CuAl3P2S2 (P-4m2)

This crystal was built from CuAl3P2Se2 (P-4m2; itself a constructed crystal) by replacing Se by S.

HSE06: hybrid DFT (our DFT code), gave the structure
r2SCAN: meta-GGA DFT (our DFT code), relaxed for itself
PBEsol+U+SOC: plane-wave DFT (our DFT code; an effective U of 7 eV on Cu d (orthogonalised atomic orbitals)), relaxed for itself
MACE-MPA-0: machine-learned potential, relaxed for itself

Computing times, on virtual CPUs of a shared AMD EPYC server
Method | k-points | One run
HSE06 (our DFT code) | 7×7×2 | 46 s on 2 CPUs
r2SCAN (our DFT code) | 7×7×2 | 27 s on 1 CPU
PBEsol+U+SOC (our DFT code) | 7×7×2 | 46 s on 1 CPU
MS2 (GPAW) | 7×7×2 | not given
SCAN+rVV10 (VASP) | 7×7×2 | not given
MACE-MPA-0 | n/a | under 1 s on 1 CPU
One run is the wall time to compute the 8-atom cell from scratch, at fixed geometry with those k-points, plus any analysis of its bands, orbitals and charges, which differs between methods.

The formation energy's elemental references include orthorhombic P and the S8 molecule.

Tetragonal, P-4m2 (No. 115), with a = 3.809 Å, c = 10.802 Å
Al 1d (0, 0, 1/2), 2f (1/2, 1/2, 0.2440)
P 2g (0, 1/2, 0.3714)
Cu 1a (0, 0, 0)
S 2g (1/2, 0, 0.1248)

Cu has 4 S at 2.33 Å.

Band gap (eV): HSE06 gives 2.27, r2SCAN gives 1.47, PBEsol+U+SOC gives 1.74
Formation energy (eV/atom): HSE06 gives −0.846, r2SCAN gives −0.854, MACE-MPA-0 gives −0.697
Volume per atom (Å³): HSE06 gives 19.59, r2SCAN gives 19.44, PBEsol+U+SOC gives 19.44, MACE-MPA-0 gives 19.86
Bulk modulus (GPa): HSE06 gives 85, r2SCAN gives 89, PBEsol+U+SOC gives 85, MACE-MPA-0 gives 83
Harmonic-mean hole mass (m_e): r2SCAN gives 0.82, PBEsol+U+SOC gives 0.45
Shear modulus (GPa): HSE06 gives 42, r2SCAN gives 43, PBEsol+U+SOC gives 39, MACE-MPA-0 gives 34

The hybrid ωB97X in the program VASP has no result, as it failed a test of convergence.

At 0 K, PBEsol in the program VASP finds no imaginary vibration at the zone centre.